Relaxed surfaces of B2N2Se (P2)

Miller indices refer to the conventional cell with roughly a = 5.0 Å, b = 13.0 Å, c = 8.6 Å, beta = 100.5°. A slab's termination, or an adsorbate's site, needn't be the most stable one. Unless it was free, the lattice is the bulk crystal's, which may come from another functional.

A (001) slab (24 B, 24 N and 12 Se atoms), relaxed in r2SCAN with the first 30 atoms held:
60
Lattice="4.9948 0 0 0 12.9937 0 0 0 27.4825" pbc="T T F"
B 0 0.005 12.046
B 2.497 0.007 12.046
N 0 1.449 12.046
N 2.497 1.449 12.046
B 1.25 2.172 12.048
B 3.745 2.172 12.044
N 1.249 3.615 12.049
N 3.746 3.615 12.043
B 0 4.335 12.046
B 2.497 4.337 12.046
N 0 5.781 12.046
N 2.497 5.781 12.046
B 1.25 6.505 12.046
B 3.745 6.505 12.046
N 1.249 7.947 12.046
N 3.746 7.947 12.046
B 0 8.669 12.046
B 2.497 8.669 12.046
N 0 10.112 12.046
N 2.497 10.112 12.046
B 1.249 10.834 12.046
B 3.746 10.834 12.046
N 1.249 12.278 12.046
N 3.746 12.278 12.047
Se 0.905 5.596 15.434
Se 0.898 1.164 15.45
Se 4.217 2.598 16.288
Se 4.217 6.992 16.288
Se 2.541 1.164 17.125
Se 2.534 5.596 17.142
Se 2.15 6.17 6.95
Se 2.646 1.059 6.973
Se 0.974 2.627 7.527
Se 3.8 5.276 8.381
Se 0.482 6.926 8.413
Se 4.3 1.352 8.61
B 0.991 0.119 20.527
B 3.489 0.118 20.525
N 0.991 1.562 20.543
N 3.489 1.562 20.534
B 2.24 2.284 20.532
B 4.738 2.284 20.533
N 2.24 3.728 20.528
N 4.738 3.728 20.531
B 0.991 4.449 20.526
B 3.489 4.449 20.524
N 0.992 5.893 20.519
N 3.489 5.893 20.51
B 2.24 6.616 20.507
B 4.739 6.616 20.507
N 2.24 8.059 20.497
N 4.738 8.059 20.498
B 0.992 8.781 20.495
B 3.489 8.781 20.495
N 0.992 10.224 20.497
N 3.489 10.224 20.496
B 2.24 10.947 20.503
B 4.738 10.947 20.502
N 2.24 12.39 20.519
N 4.738 12.39 20.517

A (001) slab (48 B, 48 N and 24 Se atoms), relaxed in r2SCAN:
120
Lattice="9.9896 0 0 0 12.9937 0 0 0 30.8672" pbc="T T F"
Se 4.146 5.041 5.638
Se 1.908 5.531 5.619
Se 0.808 3.378 6.297
Se 2.872 2.416 7.438
Se 9.227 4.126 7.643
Se 4.11 4.297 7.878
N 2.436 1.417 11.188
N 4.933 1.417 11.179
N 7.431 1.418 11.173
N 9.928 1.418 11.184
B 1.188 2.14 11.189
B 3.683 2.138 11.185
B 6.184 2.139 11.186
B 8.68 2.14 11.187
N 1.188 3.583 11.195
N 3.685 3.583 11.182
N 6.183 3.583 11.198
N 8.679 3.583 11.206
B 2.434 4.306 11.191
B 4.935 4.304 11.201
B 7.433 4.305 11.202
B 9.928 4.305 11.199
N 2.436 5.749 11.2
N 4.934 5.749 11.205
N 7.431 5.749 11.196
N 9.928 5.749 11.217
B 1.187 6.472 11.207
B 3.683 6.472 11.205
B 6.184 6.473 11.204
B 8.68 6.472 11.208
N 1.187 7.915 11.208
N 3.685 7.914 11.206
N 6.182 7.915 11.206
N 8.68 7.915 11.208
B 2.436 8.637 11.209
B 4.933 8.637 11.208
B 7.432 8.637 11.209
B 9.928 8.637 11.21
N 2.436 10.08 11.207
N 4.934 10.08 11.206
N 7.431 10.08 11.206
N 9.928 10.08 11.208
B 1.187 10.802 11.204
B 3.685 10.802 11.203
B 6.182 10.802 11.201
B 8.68 10.803 11.203
N 1.188 12.246 11.194
N 3.685 12.245 11.192
N 6.182 12.246 11.188
N 8.68 12.246 11.191
B 2.436 12.968 11.192
B 4.934 12.967 11.185
B 7.431 12.969 11.182
B 9.928 12.968 11.189
Se 0.895 1.146 14.598
Se 5.894 1.149 14.594
Se 0.908 5.567 14.577
Se 5.896 5.582 14.581
Se 4.216 2.584 15.428
Se 9.212 2.584 15.439
Se 4.212 6.973 15.442
Se 9.216 6.973 15.425
Se 2.544 1.146 16.269
Se 7.534 1.149 16.273
Se 2.531 5.567 16.29
Se 7.532 5.582 16.286
N 1.003 1.417 19.679
N 3.5 1.418 19.683
N 5.997 1.418 19.694
N 8.495 1.417 19.689
B 2.251 2.14 19.678
B 4.749 2.14 19.68
B 7.245 2.139 19.681
B 9.745 2.138 19.682
N 2.251 3.583 19.672
N 4.749 3.583 19.661
N 7.246 3.583 19.669
N 9.744 3.583 19.685
B 1.005 4.306 19.676
B 3.5 4.305 19.669
B 5.996 4.305 19.665
B 8.494 4.304 19.667
N 1.003 5.749 19.668
N 3.5 5.749 19.65
N 5.997 5.749 19.671
N 8.495 5.749 19.662
B 2.252 6.472 19.66
B 4.748 6.472 19.66
B 7.244 6.473 19.663
B 9.746 6.472 19.662
N 2.252 7.915 19.659
N 4.749 7.915 19.659
N 7.246 7.915 19.661
N 9.744 7.914 19.661
B 1.003 8.637 19.658
B 3.5 8.637 19.658
B 5.997 8.637 19.659
B 8.495 8.637 19.659
N 1.003 10.08 19.66
N 3.5 10.08 19.659
N 5.998 10.08 19.661
N 8.495 10.08 19.661
B 2.252 10.802 19.663
B 4.749 10.803 19.664
B 7.246 10.802 19.666
B 9.744 10.802 19.664
N 2.251 12.246 19.673
N 4.749 12.246 19.676
N 7.246 12.246 19.679
N 9.744 12.245 19.675
B 1.003 12.968 19.676
B 3.5 12.968 19.679
B 5.997 12.969 19.685
B 8.495 12.967 19.682
Se 9.319 4.297 22.989
Se 4.202 4.126 23.224
Se 0.567 2.416 23.429
Se 2.631 3.378 24.57
Se 9.283 5.041 25.229
Se 1.531 5.531 25.249
